Relaxed point defects in ZnBeSi2N4 (P21)

Each is one defect in a periodic cell, named by the atoms that it adds and removes. Nearby atoms may have rearranged, and its site needn't be the most stable one. Unless it was free, the lattice is the bulk crystal's, which may come from another functional.

Zn in place of one N atom (Be16N63Si32Zn17, charge -2, atomic moments summing to 0.6 μB), loosely relaxed in r2SCAN:
128
Lattice="6.0141 9.6824 -0.0026 -6.0141 9.6824 0.0026 5.974 0 10.2421" pbc="T T T"
Si 0.717 4.839 0.428
Si -5.283 9.678 0.434
Si 0.726 9.679 0.43
N 0.641 11.429 0.388
N -2.185 11.766 0.369
Zn -2.218 14.529 0.429
Si 0.736 14.54 0.42
N 0.589 1.735 0.476
Zn -2.217 4.814 0.456
N 0.592 6.564 0.465
N -2.097 6.802 0.519
N 3.917 6.859 0.521
Zn 3.789 9.671 0.464
Zn -2.175 9.763 0.547
N 3.93 11.687 0.511
N 0.6 16.274 0.479
Be 0.834 7.199 2.046
N 0.917 8.88 1.978
Be 1.004 12.149 1.957
N 0.852 13.907 2.031
Be 0.722 2.373 2.102
N 0.767 4.23 2.072
N 6.795 9.038 2.065
Si -2.298 12.121 2.116
Be 0.729 16.901 2.111
Si -2.256 7.181 2.196
Si 3.795 7.256 2.202
Si 3.859 12.086 2.185
N 3.668 4.222 2.304
N -2.344 8.875 2.363
N 3.739 8.997 2.382
N 3.747 13.827 2.375
N 2.174 1.724 2.713
N 2.384 11.407 2.723
N 2.28 6.577 2.79
N 2.252 16.215 2.785
Si 2.196 4.842 2.935
Si -3.799 9.664 2.93
Si 2.179 9.682 2.929
Zn -0.568 11.241 2.934
Be -0.748 4.806 3.038
Be -0.666 9.262 2.97
Be 5.27 9.644 3.028
Si 2.214 14.488 2.955
N -0.832 6.595 3.086
N 5.215 6.639 3.068
N 5.256 11.482 3.055
Be -0.798 14.424 3.065
Zn 2.279 2.393 4.634
N 2.087 4.406 4.604
N 2.071 9.29 4.611
N 8.116 9.27 4.609
Zn 2.109 12.053 4.647
N 2.068 14.082 4.624
N 5.38 4.261 4.738
Si -0.739 7.185 4.742
Zn 2.191 7.286 4.688
Si 5.289 7.267 4.706
N -0.595 8.881 4.702
N 5.414 9.01 4.654
Si 5.292 12.092 4.701
N 5.412 13.83 4.656
Zn 2.231 16.95 4.68
Si -0.706 12.168 4.804
Zn -2.191 9.734 5.51
Si 0.672 9.714 5.547
Si 6.731 9.691 5.546
Si 0.717 4.808 5.557
Zn 3.739 4.857 5.598
N 0.592 6.536 5.624
N 6.612 6.619 5.618
N 3.891 6.868 5.642
Zn 3.762 9.684 5.559
N 6.61 11.427 5.595
N 3.884 11.691 5.617
Zn 3.759 14.465 5.57
Si 0.706 14.559 5.581
N 3.883 2.032 5.723
N 3.882 16.462 5.66
N 0.585 11.439 5.789
N 6.791 4.251 7.22
Be 0.73 7.241 7.222
Be 6.747 7.26 7.225
N 0.78 9.048 7.204
N 6.795 9.072 7.19
Be 6.741 12.064 7.219
N 6.801 13.893 7.199
Si 3.776 7.268 7.312
Be 0.737 12.076 7.291
Si 3.772 12.087 7.3
Si 3.774 16.938 7.31
Si 3.769 2.423 7.355
N 3.711 4.173 7.519
N 3.711 9.007 7.488
N 9.729 8.998 7.461
N 3.705 13.834 7.496
N 2.264 6.587 7.895
N 8.276 6.593 7.898
N 2.272 11.41 7.892
N 8.27 11.419 7.894
Si 2.196 4.844 8.071
Be -0.763 9.654 8.149
Si 2.194 9.675 8.075
Si 8.22 9.679 8.053
N 5.207 11.49 8.149
Si 2.196 14.533 8.072
N 5.188 1.8 8.212
Be 5.25 4.825 8.162
N 5.191 6.655 8.187
Be 5.241 9.668 8.161
Be 5.244 14.5 8.155
N 5.191 16.327 8.186
N 8.071 4.447 9.729
N 8.093 9.263 9.715
Zn 2.128 12.129 9.748
N 8.093 14.113 9.731
Si 5.266 2.415 9.827
N 5.388 4.153 9.773
Zn 2.202 7.276 9.817
Si 5.253 7.266 9.834
Zn 8.201 7.272 9.812
N 5.376 9.004 9.779
N 2.089 9.269 9.754
Si 5.25 12.119 9.8
Zn 8.231 12.109 9.772
N 5.404 13.864 9.759
Si 5.26 16.952 9.826
N 5.39 18.687 9.769

Zn in place of one Si atom (Be16N64Si31Zn17, charge -2), loosely relaxed in r2SCAN:
128
Lattice="6.0141 9.6824 -0.0026 -6.0141 9.6824 0.0026 5.974 0 10.2421" pbc="T T T"
Zn -2.229 4.822 0.446
Si 0.713 4.851 0.422
Si -5.343 9.66 0.442
Si 0.71 9.675 0.431
Zn 3.797 9.666 0.448
Zn -2.22 14.528 0.436
Si 0.717 14.52 0.418
N 0.586 16.248 0.449
N 0.587 1.735 0.468
N 0.596 6.59 0.464
N -2.098 6.799 0.496
N 3.917 6.852 0.508
Zn -2.248 9.683 0.5
N 0.591 11.42 0.477
N -2.101 11.699 0.515
N 3.911 11.682 0.513
N 6.566 8.974 1.98
Be 0.775 2.419 2.096
N 0.772 4.258 2.057
Be 0.742 7.228 2.1
N 0.818 9.056 2.063
Be 0.725 12.075 2.101
N 0.796 13.908 2.059
Be 0.709 16.956 2.068
Si -2.184 7.265 2.173
Si 3.791 7.253 2.187
Si -2.248 12.132 2.193
Si 3.795 12.088 2.191
N 3.761 4.213 2.341
N -2.084 8.94 2.298
N 3.705 8.991 2.361
N 3.723 13.832 2.358
N 2.249 1.965 2.748
N 2.29 16.268 2.746
N 2.275 6.575 2.76
N 2.272 11.416 2.761
Si 2.217 4.821 2.931
Zn -3.835 9.676 2.909
Si 2.211 9.669 2.936
Si 2.214 14.534 2.927
Be -0.743 4.812 3.027
Be -0.756 9.631 3.007
Be 5.294 9.612 2.986
Be -0.759 14.519 3.027
N -0.781 6.6 3.066
N 5.196 6.631 3.069
N -0.803 11.503 3.05
N 5.201 11.483 3.057
N 2.088 4.432 4.611
N 2.091 9.264 4.612
N -0.609 13.846 4.646
N 5.406 13.833 4.647
N 2.083 14.103 4.6
Zn 2.198 2.367 4.657
Si -0.734 7.254 4.693
Zn 2.209 7.252 4.673
Si 5.283 7.267 4.7
N -0.595 8.992 4.655
N 5.4 9 4.659
Si -0.738 12.105 4.689
Zn 2.207 12.098 4.672
Si 5.281 12.09 4.694
Zn 2.21 16.986 4.655
N 8.116 9.223 4.804
Si 0.704 4.837 5.541
Si 0.703 9.678 5.546
Si 0.7 14.529 5.541
N 3.901 2.015 5.636
Zn 3.768 4.832 5.56
N 0.578 6.579 5.604
N 6.585 6.575 5.603
N 3.892 6.841 5.64
Zn -2.233 9.685 5.556
Zn 3.777 9.674 5.569
Si 6.722 9.666 5.579
N 0.575 11.421 5.596
N 6.572 11.42 5.617
N 3.886 11.683 5.638
Zn 3.77 14.516 5.558
N 3.902 16.504 5.632
N 6.783 4.216 7.181
Be 0.715 7.23 7.214
Be 6.722 7.24 7.216
N 0.769 9.06 7.186
N 6.73 9.065 7.247
Be 0.715 12.07 7.214
Be 6.729 12.07 7.208
N 6.782 13.902 7.184
Si 3.765 2.407 7.299
Si 3.763 7.249 7.309
Si 3.764 12.085 7.31
Si 3.764 16.933 7.294
N 3.699 4.153 7.482
N 3.691 8.991 7.492
N 9.707 8.984 7.49
N 3.697 13.83 7.48
N 2.25 6.571 7.889
N 8.265 6.571 7.88
N 2.247 11.414 7.889
N 8.266 11.412 7.88
Si 2.184 4.828 8.059
Be 5.231 4.812 8.149
Be -0.796 9.648 8.136
Si 2.178 9.668 8.076
Si 8.189 9.663 8.057
Si 2.185 14.511 8.057
Be 5.237 14.493 8.143
N 5.182 1.803 8.172
N 5.182 6.635 8.176
Be 5.24 9.642 8.164
N 5.181 11.482 8.182
N 5.182 16.312 8.166
N 8.073 4.426 9.726
N 2.045 9.261 9.743
N 8.076 9.268 9.734
N 8.074 14.088 9.722
N 5.362 18.688 9.703
Si 5.26 2.414 9.819
N 5.383 4.156 9.759
Zn 2.191 7.263 9.817
Si 5.25 7.266 9.817
Zn 8.205 7.264 9.796
N 5.375 9 9.769
Zn 2.182 12.091 9.819
Si 5.25 12.099 9.822
Zn 8.199 12.084 9.797
N 5.385 13.838 9.756
Si 5.256 16.953 9.802

Zn in place of one Si atom (Be16N64Si31Zn17, charge -1, atomic moments summing to 0.8 μB), loosely relaxed in r2SCAN:
128
Lattice="6.0141 9.6824 -0.0026 -6.0141 9.6824 0.0026 5.974 0 10.2421" pbc="T T T"
Zn -2.23 4.824 0.445
Si 0.714 4.851 0.421
Si -5.339 9.673 0.439
Si 0.715 9.68 0.43
Zn 3.789 9.67 0.446
Zn -2.222 14.528 0.435
Si 0.716 14.521 0.42
N 0.587 1.741 0.47
N 0.595 6.591 0.466
N -2.099 6.812 0.503
N 3.915 6.851 0.509
Zn -2.246 9.684 0.487
N 0.593 11.421 0.477
N -2.102 11.693 0.516
N 3.91 11.682 0.51
N 0.588 16.254 0.459
N 6.58 8.986 2.003
Be 0.765 2.424 2.094
N 0.774 4.253 2.058
Be 0.747 7.229 2.098
N 0.813 9.059 2.063
Be 0.729 12.078 2.1
N 0.795 13.909 2.061
Be 0.704 16.945 2.079
Si -2.179 7.243 2.183
Si 3.788 7.252 2.186
Si -2.237 12.135 2.191
Si 3.791 12.089 2.187
N 3.756 4.208 2.342
N -2.085 8.943 2.31
N 3.706 8.992 2.356
N 3.723 13.834 2.357
N 2.251 1.939 2.744
N 2.273 6.577 2.762
N 2.271 11.418 2.763
N 2.291 16.27 2.755
Si 2.214 4.827 2.929
Zn -3.812 9.677 2.896
Si 2.213 9.672 2.935
Si 2.213 14.527 2.929
Be -0.741 4.807 3.026
Be -0.729 9.639 3.003
Be 5.273 9.626 2.988
N -0.801 11.501 3.049
Be -0.759 14.517 3.027
N -0.778 6.6 3.068
N 5.198 6.633 3.066
N 5.2 11.483 3.056
N 2.087 4.429 4.608
N 2.086 9.264 4.61
N -0.612 13.845 4.647
N 5.404 13.835 4.647
N 2.082 14.105 4.603
Zn 2.198 2.389 4.658
Si -0.728 7.252 4.694
Zn 2.209 7.254 4.673
Si 5.277 7.262 4.697
N -0.599 8.993 4.65
N 5.397 9 4.65
Si -0.737 12.106 4.689
Zn 2.207 12.098 4.674
Si 5.276 12.095 4.691
Zn 2.21 16.933 4.665
N 8.12 9.185 4.8
Si 0.702 4.837 5.542
Si 0.704 9.68 5.548
Si 0.696 14.524 5.544
N 3.895 2.004 5.631
Zn 3.766 4.836 5.561
N 0.58 6.578 5.605
N 6.58 6.574 5.602
N 3.89 6.844 5.64
Zn -2.216 9.686 5.564
Zn 3.768 9.674 5.568
Si 6.692 9.674 5.575
N 0.573 11.422 5.596
N 6.577 11.417 5.605
N 3.888 11.681 5.637
Zn 3.769 14.512 5.561
N 3.903 16.509 5.631
N 6.782 4.216 7.183
Be 0.717 7.231 7.217
Be 6.722 7.228 7.217
N 0.768 9.061 7.189
N 6.747 9.059 7.227
Be 0.715 12.072 7.215
Be 6.729 12.072 7.209
N 6.781 13.9 7.183
Si 3.764 2.409 7.3
Si 3.761 7.25 7.31
Si 3.763 12.087 7.309
Si 3.766 16.927 7.297
N 3.698 4.153 7.479
N 3.692 8.993 7.49
N 9.707 8.989 7.476
N 3.698 13.832 7.48
N 2.249 6.572 7.89
N 8.266 6.573 7.878
N 2.248 11.413 7.889
N 8.265 11.412 7.877
Si 2.183 4.828 8.059
Be 5.232 4.812 8.148
Be -0.787 9.654 8.137
Si 2.179 9.669 8.076
Si 8.191 9.669 8.058
Si 2.184 14.511 8.058
Be 5.236 14.493 8.145
N 5.183 1.802 8.17
N 5.184 6.638 8.175
Be 5.227 9.652 8.162
N 5.182 11.481 8.178
N 5.184 16.317 8.17
N 8.074 4.424 9.726
N 2.046 9.262 9.748
N 8.074 9.263 9.728
N 8.074 14.093 9.724
N 5.361 18.688 9.718
Si 5.256 2.419 9.816
N 5.381 4.161 9.76
Zn 2.187 7.261 9.814
Si 5.252 7.264 9.817
Zn 8.205 7.258 9.795
N 5.374 9.004 9.771
Zn 2.183 12.094 9.814
Si 5.253 12.1 9.82
Zn 8.2 12.09 9.796
N 5.383 13.839 9.758
Si 5.255 16.95 9.808

Be in place of one N atom (Be17N63Si32Zn16, charge +1), loosely relaxed in r2SCAN:
128
Lattice="6.0141 9.6824 -0.0026 -6.0141 9.6824 0.0026 5.974 0 10.2421" pbc="T T T"
Si 0.688 9.648 0.34
N 0.678 1.777 0.443
Zn -2.225 4.836 0.428
Si 0.718 4.844 0.408
Si -5.266 9.714 0.425
Zn 3.81 9.685 0.432
Zn -2.226 14.521 0.433
Si 0.72 14.544 0.394
N 0.577 6.6 0.468
N -2.115 6.84 0.523
N 3.915 6.854 0.502
Zn -2.225 9.872 0.525
N 0.386 11.431 0.498
N 3.932 11.69 0.491
N 0.603 16.277 0.466
Be -0.559 10.886 1.74
N 0.695 9.159 2.046
N 0.808 13.93 2.047
Be 0.733 2.393 2.077
N 0.776 4.222 2.053
Be 0.695 7.182 2.092
N 6.782 9.055 2.057
Be 0.957 12.263 2.056
Be 0.725 16.911 2.085
Si -2.245 7.227 2.193
Si 3.774 7.251 2.172
Si 3.824 12.109 2.16
N 3.708 4.067 2.319
N 3.681 8.999 2.34
Si -2.293 11.981 2.262
N -2.331 8.942 2.445
N 3.73 13.847 2.35
N 2.26 6.562 2.741
N 2.284 11.446 2.719
N 2.201 1.698 2.813
N 2.258 16.254 2.768
Si 2.199 4.806 2.915
Si 2.185 9.7 2.919
Si 2.224 14.529 2.942
Be -0.743 4.808 3.021
N 5.187 6.625 3.044
Si -3.854 9.63 2.974
Be 5.244 9.654 3.014
N 5.216 11.48 3.028
Be -0.766 14.469 3.022
N -0.805 6.643 3.065
Be -0.861 9.435 3.187
N -0.798 11.46 3.186
N 2.092 4.412 4.59
N 5.386 8.997 4.628
N 8.078 9.243 4.636
N 2.054 9.27 4.58
N -0.616 13.84 4.649
N 5.41 13.842 4.631
N 2.075 14.101 4.6
Zn 2.203 2.418 4.712
Si -0.741 7.222 4.731
Zn 2.2 7.253 4.661
Si 5.264 7.255 4.687
N -0.624 8.961 4.729
Zn 2.192 12.102 4.673
Si 5.283 12.102 4.669
Zn 2.203 16.931 4.689
Si -0.72 12.114 4.782
Si 0.71 4.832 5.539
Zn 3.751 9.675 5.543
Si 6.688 9.677 5.546
Si 0.697 14.53 5.548
Zn 3.761 4.838 5.567
N 0.586 6.568 5.604
N 6.575 6.582 5.591
N 3.878 6.839 5.626
Zn -2.271 9.677 5.593
Si 0.705 9.677 5.578
N 0.589 11.415 5.633
N 6.583 11.415 5.574
N 3.882 11.682 5.575
Zn 3.768 14.503 5.556
N 3.882 16.501 5.642
N 3.89 1.994 5.659
N 6.78 4.223 7.181
Be 0.723 7.23 7.225
Be 6.723 7.231 7.211
N 0.784 9.053 7.21
N 6.769 9.058 7.187
Be 0.736 12.075 7.239
Si 3.766 12.089 7.248
Be 6.723 12.072 7.189
N 6.79 13.903 7.173
Si 3.772 2.413 7.329
Si 3.76 7.253 7.298
Si 3.764 16.932 7.309
N 3.703 4.156 7.48
N 3.701 8.997 7.456
N 9.712 8.994 7.488
N 3.7 13.835 7.46
N 2.26 11.413 7.839
N 2.253 6.578 7.898
N 8.261 6.58 7.881
N 8.262 11.418 7.893
Si 8.195 9.675 8.038
N 5.247 11.479 8.038
Si 2.187 4.831 8.052
Be 5.238 4.818 8.141
Si 2.207 9.688 8.059
Be 5.231 9.66 8.095
Si 2.186 14.513 8.052
Be 5.235 14.523 8.122
N 5.202 1.802 8.175
N 5.178 6.645 8.172
Be -0.765 9.659 8.153
N 5.191 16.338 8.17
Si 5.026 12.176 9.637
N 8.076 4.433 9.721
N 5.32 9.021 9.741
N 8.07 9.286 9.724
N 5.383 13.891 9.738
N 8.076 14.086 9.723
Si 5.304 2.431 9.805
N 5.383 4.172 9.756
Zn 8.2 7.245 9.791
Zn 2.196 7.299 9.803
Si 5.223 7.264 9.81
N 2.125 9.313 9.759
Zn 2.486 12.105 9.79
Zn 8.172 12.092 9.792
Si 5.266 16.959 9.811
N 5.411 18.702 9.765

Be in place of one N atom (Be17N63Si32Zn16, charge +3), loosely relaxed in r2SCAN:
128
Lattice="6.0141 9.6824 -0.0026 -6.0141 9.6824 0.0026 5.974 0 10.2421" pbc="T T T"
Si 0.706 4.835 0.417
Zn -2.233 4.851 0.423
Si 0.734 9.626 0.35
Si -5.317 9.693 0.423
Zn -2.24 9.745 0.447
Zn 3.798 9.676 0.426
Zn -2.246 14.546 0.437
Si 0.715 14.589 0.385
N 0.589 1.754 0.469
N 0.584 6.589 0.472
N 3.908 6.847 0.497
N -2.118 6.851 0.505
N 3.899 11.686 0.506
N 0.589 16.3 0.452
N 0.537 11.421 0.57
Be 1.298 12.459 1.707
N 0.849 13.973 2.019
Be 0.704 2.406 2.081
N 0.767 4.222 2.06
Be 0.695 7.134 2.113
N 6.755 9.059 2.054
N 0.791 9.188 2.056
Be 0.717 16.922 2.088
Si 3.788 7.233 2.171
Si -2.244 7.251 2.17
Si -2.29 12.072 2.21
Si 3.83 12.11 2.174
N 3.714 4.116 2.33
N -2.357 9.003 2.337
N 3.735 8.986 2.337
Be 0.377 10.843 2.253
N 3.717 13.843 2.346
N 2.218 1.723 2.73
N 2.262 6.569 2.747
N 2.213 11.428 2.713
N 2.267 16.289 2.767
Si 2.184 4.82 2.931
Si 2.273 9.633 2.948
Si -3.879 9.655 2.935
Be -0.754 4.808 3.025
N 5.197 6.618 3.043
N -0.814 6.659 3.045
Be 5.257 9.638 3.021
Be -0.766 14.492 3.029
Si 2.238 14.57 2.955
N -0.931 11.344 3.103
N 5.187 11.472 3.059
Be -1.062 9.579 3.217
N 2.077 4.41 4.596
N 5.383 8.994 4.632
N 2.072 9.267 4.595
N 8.074 9.272 4.601
N -0.619 13.818 4.617
N 5.39 13.842 4.634
N 2.075 14.103 4.596
Zn 2.178 2.414 4.683
Si -0.754 7.234 4.713
Zn 2.199 7.244 4.677
Si 5.265 7.252 4.69
N -0.649 8.976 4.69
Si -0.764 12.094 4.727
Zn 2.189 12.116 4.695
Si 5.259 12.107 4.701
Zn 2.19 16.947 4.694
Si 0.689 4.836 5.537
Si 6.683 9.675 5.543
Si 0.687 14.518 5.537
N 3.862 1.993 5.631
Zn 3.761 4.837 5.555
N 0.569 6.574 5.594
N 6.573 6.571 5.589
N 3.879 6.836 5.626
Zn -2.288 9.673 5.601
Si 0.686 9.669 5.553
Zn 3.763 9.669 5.57
N 0.56 11.409 5.583
N 6.565 11.419 5.599
N 3.873 11.676 5.633
Zn 3.758 14.513 5.567
N 3.871 16.506 5.632
N 6.77 4.21 7.175
Be 0.709 7.227 7.215
Be 6.713 7.217 7.211
N 0.766 9.061 7.19
N 6.759 9.058 7.184
Be 0.695 12.081 7.217
Be 6.754 12.095 7.188
N 6.769 13.895 7.178
Si 3.763 2.418 7.295
Si 3.757 7.249 7.297
Si 3.749 12.096 7.302
Si 3.754 16.917 7.302
N 3.691 4.157 7.471
N 3.693 8.995 7.479
N 9.705 8.983 7.475
N 3.697 13.832 7.48
N 2.242 6.58 7.886
N 8.252 6.563 7.886
N 2.247 11.423 7.9
N 8.254 11.41 7.865
Si 2.177 4.839 8.035
Si 8.192 9.658 8.023
Si 2.176 14.501 8.05
Be 5.228 4.817 8.133
Be 5.218 9.641 8.125
Be -0.785 9.655 8.136
Si 2.182 9.674 8.052
Be 5.218 14.496 8.12
N 5.176 1.802 8.164
N 5.179 6.647 8.171
N 5.155 11.464 8.21
N 5.179 16.316 8.169
N 8.08 4.383 9.735
N 2.074 9.311 9.747
N 8.085 9.269 9.705
Zn 8.245 12.102 9.701
N 8.058 14.092 9.711
N 5.378 18.698 9.745
Si 5.255 2.432 9.797
N 5.371 4.169 9.755
Zn 8.198 7.239 9.784
Zn 2.187 7.292 9.784
Si 5.235 7.254 9.807
N 5.35 9.022 9.772
Zn 2.202 12.077 9.801
Si 5.213 12.123 9.818
N 5.357 13.837 9.792
Si 5.247 16.963 9.794

Be in place of one N atom (Be17N63Si32Zn16, charge +5), loosely relaxed in r2SCAN:
128
Lattice="6.0141 9.6824 -0.0026 -6.0141 9.6824 0.0026 5.974 0 10.2421" pbc="T T T"
Si 0.721 4.866 0.448
Si -5.261 8.904 0.371
Zn 3.764 9.595 0.389
Zn -2.206 9.691 0.441
Si 0.71 9.694 0.424
Zn -2.254 14.491 0.439
Si 0.73 14.532 0.406
Zn -2.226 4.9 0.458
N 0.591 6.588 0.482
N 3.87 6.798 0.502
N -2.089 6.866 0.522
N 0.591 11.446 0.478
N -2.107 11.696 0.522
N 0.593 16.391 0.457
N 4.537 11.488 0.724
Be 5.622 10.727 1.775
N 6.641 9.392 2
N 0.79 4.293 2.101
Be 0.715 7.264 2.101
N 0.788 9.09 2.061
Be 0.733 12.09 2.084
N 0.788 13.972 2.055
Si 3.756 7.224 2.166
Si -2.254 7.29 2.191
Si -2.208 12.146 2.188
Si 3.85 12.176 2.249
Be 0.66 16.479 2.185
N -2.369 9.038 2.335
N 3.737 8.979 2.336
N 3.734 13.876 2.327
N 3.726 4.196 2.361
Be 0.856 2.742 2.624
N 2.349 11.436 2.686
N 2.248 1.833 2.754
N 2.26 6.616 2.776
N 2.241 16.264 2.754
Si 2.211 9.684 2.92
Si -3.826 9.772 2.935
Si 2.237 4.9 2.967
N -0.836 6.677 3.046
Be -0.756 9.681 3.019
N -0.796 11.509 3.033
Be -0.777 14.469 3.046
Si 2.219 14.519 2.953
Be -0.773 4.893 3.058
N 5.202 6.659 3.057
Be 5.199 9.21 3.139
N 5.313 11.61 3.103
N 2.075 4.433 4.612
N -0.626 9.021 4.622
N 2.085 9.293 4.587
N 8.052 9.296 4.562
N -0.613 13.847 4.639
N 2.091 14.086 4.599
Si -0.754 7.284 4.69
Zn 2.194 7.292 4.692
N 5.387 8.951 4.708
Si -0.724 12.11 4.681
Zn 2.211 12.092 4.663
N 5.394 13.863 4.658
Zn 2.183 16.971 4.675
Zn 2.22 2.449 4.756
Si 5.273 7.213 4.751
Si 5.291 12.137 4.79
Zn -2.264 9.66 5.539
Si 0.687 9.691 5.522
Si 0.706 14.511 5.539
N 3.902 1.985 5.606
Zn 3.77 4.833 5.557
Si 0.69 4.873 5.552
N 0.56 6.603 5.585
N 6.6 6.563 5.604
N 3.872 6.819 5.633
Zn 3.748 9.675 5.576
Si 6.703 9.683 5.563
N 0.581 11.432 5.581
N 6.598 11.426 5.631
N 3.886 11.672 5.63
Zn 3.753 14.533 5.576
N 3.863 16.531 5.601
Si 3.753 2.413 7.246
N 6.77 4.211 7.18
Be 0.7 7.232 7.183
Be 6.73 7.23 7.218
N 0.745 9.058 7.172
N 6.783 9.059 7.189
Be 0.756 12.096 7.161
Be 6.708 12.087 7.221
N 6.779 13.9 7.183
Si 3.77 7.254 7.291
Si 3.767 12.089 7.296
Si 3.736 16.919 7.266
N 3.713 4.142 7.482
N 3.688 8.993 7.482
N 9.709 8.983 7.455
N 3.682 13.821 7.489
N 2.243 6.568 7.853
N 8.252 6.565 7.888
N 2.235 11.403 7.88
N 8.292 11.414 7.887
Si 2.189 4.828 8.021
Si 2.164 9.656 8.024
Si 8.204 9.656 8.039
Si 2.169 14.509 8.048
N 5.193 1.777 8.135
Be 5.258 4.87 8.077
Be -0.775 9.595 8.086
Be 5.234 9.657 8.146
Be 5.224 14.48 8.112
N 5.156 16.274 8.122
N 5.184 6.649 8.172
N 5.183 11.495 8.181
Si 5.08 2.581 9.596
N 5.371 4.206 9.748
N 8.035 4.374 9.735
Zn 2.31 7.157 9.706
N 2.06 9.285 9.733
N 8.078 9.29 9.726
Zn 2.322 12.125 9.695
Zn 8.037 12.138 9.677
N 8.105 14.112 9.727
Si 5.14 16.85 9.732
N 5.329 18.589 9.694
Si 5.271 7.28 9.809
Zn 8.163 7.264 9.776
N 5.384 9.017 9.759
Si 5.249 12.125 9.812
N 5.387 13.878 9.763

Be in place of one N atom (Be17N63Si32Zn16, charge -1), loosely relaxed in r2SCAN:
128
Lattice="6.0141 9.6824 -0.0026 -6.0141 9.6824 0.0026 5.974 0 10.2421" pbc="T T T"
N 0.598 1.751 0.433
Zn -2.264 4.824 0.433
Si 0.687 4.851 0.409
Si 0.707 9.632 0.412
Si -5.276 9.694 0.412
Zn 3.803 9.675 0.443
Zn -2.156 9.824 0.402
Si 0.658 14.462 0.423
Zn -2.281 14.574 0.393
N 0.574 6.584 0.487
N -2.111 6.823 0.51
N 3.887 6.882 0.508
N 3.904 11.685 0.5
N 0.567 16.223 0.473
N 0.492 11.383 0.572
Be -0.815 11.276 1.683
Si -2.512 12.375 1.703
N 6.819 9.064 2.045
Be 0.726 2.396 2.062
N 0.766 4.244 2.06
Be 0.739 7.247 2.094
N 0.827 9.023 2.059
N 0.804 13.89 2.08
Be 0.736 16.908 2.084
Si -2.22 7.256 2.179
Si 3.776 7.259 2.188
Be 0.918 12.119 2.233
Si 3.835 12.097 2.174
N 3.659 4.308 2.378
N -2.255 8.986 2.367
N 3.743 9.002 2.364
N 3.73 13.839 2.354
N 2.268 1.763 2.649
N 2.238 6.634 2.785
N 2.364 11.41 2.785
N 2.274 16.259 2.755
Si -3.764 9.698 2.885
Si 2.229 9.67 2.944
Si 2.216 14.52 2.934
Be -0.762 4.822 3.022
Si 2.155 4.902 2.955
Be 5.284 9.652 3.014
N 5.246 11.491 3.041
Be -0.797 14.487 3.029
N -0.809 6.637 3.067
N 5.201 6.647 3.051
Be -0.649 9.574 3.119
N -0.404 11.295 3.197
Zn 2.255 2.418 4.587
N 2.062 4.427 4.612
N 5.415 9.006 4.637
N 2.089 9.274 4.619
N 8.114 9.291 4.564
N -0.619 13.815 4.63
N 5.392 13.845 4.642
N 2.079 14.095 4.601
Si -0.738 7.237 4.717
Zn 2.192 7.27 4.705
Si 5.275 7.266 4.688
N -0.589 8.959 4.706
Si -0.67 12.056 4.695
Zn 2.214 12.086 4.708
Si 5.296 12.105 4.691
Zn 2.206 16.957 4.661
Si 6.734 9.696 5.52
Si 0.685 14.514 5.526
N 3.912 1.992 5.604
Si 0.684 4.825 5.563
Zn 3.764 4.822 5.55
N 0.568 6.562 5.62
N 6.586 6.576 5.575
N 3.89 6.836 5.629
Zn -2.239 9.675 5.556
Si 0.716 9.685 5.582
Zn 3.785 9.677 5.572
N 6.62 11.435 5.572
N 3.912 11.679 5.631
Zn 3.757 14.509 5.567
N 3.88 16.512 5.633
N 0.603 11.421 5.69
N 6.761 4.224 7.166
Be 0.715 7.218 7.235
Be 6.733 7.239 7.191
N 0.781 9.043 7.215
N 6.8 9.058 7.154
Be 6.711 12.064 7.232
N 6.759 13.886 7.195
Si 3.761 2.401 7.284
Si 3.761 7.234 7.306
Be 0.724 12.069 7.25
Si 3.772 12.078 7.314
Si 3.762 16.931 7.303
N 3.681 4.142 7.469
N 3.7 8.978 7.476
N 9.723 8.994 7.473
N 3.675 13.83 7.471
N 2.248 6.554 7.894
N 8.254 6.593 7.858
N 2.251 11.415 7.898
N 8.263 11.413 7.881
Si 8.203 9.672 8.044
Si 2.157 14.528 8.033
Si 2.165 4.807 8.063
Be 5.223 4.805 8.132
Be -0.77 9.651 8.15
Si 2.201 9.671 8.077
Be 5.231 9.654 8.144
N 5.174 1.795 8.166
N 5.176 6.612 8.162
N 5.186 11.466 8.168
Be 5.199 14.443 8.174
N 5.17 16.309 8.185
N 8.01 4.495 9.679
N 5.427 8.935 9.71
N 2.095 9.25 9.748
N 8.088 9.286 9.723
N 8.031 14.064 9.727
Si 5.249 2.422 9.797
N 5.349 4.161 9.757
Zn 2.172 7.249 9.816
Si 5.247 7.238 9.803
Zn 8.168 7.256 9.782
Zn 2.319 12.124 9.838
Zn 8.123 12.061 9.823
N 5.301 13.772 9.792
Si 5.248 16.941 9.82
N 5.398 18.68 9.761
Si 4.907 11.98 9.93
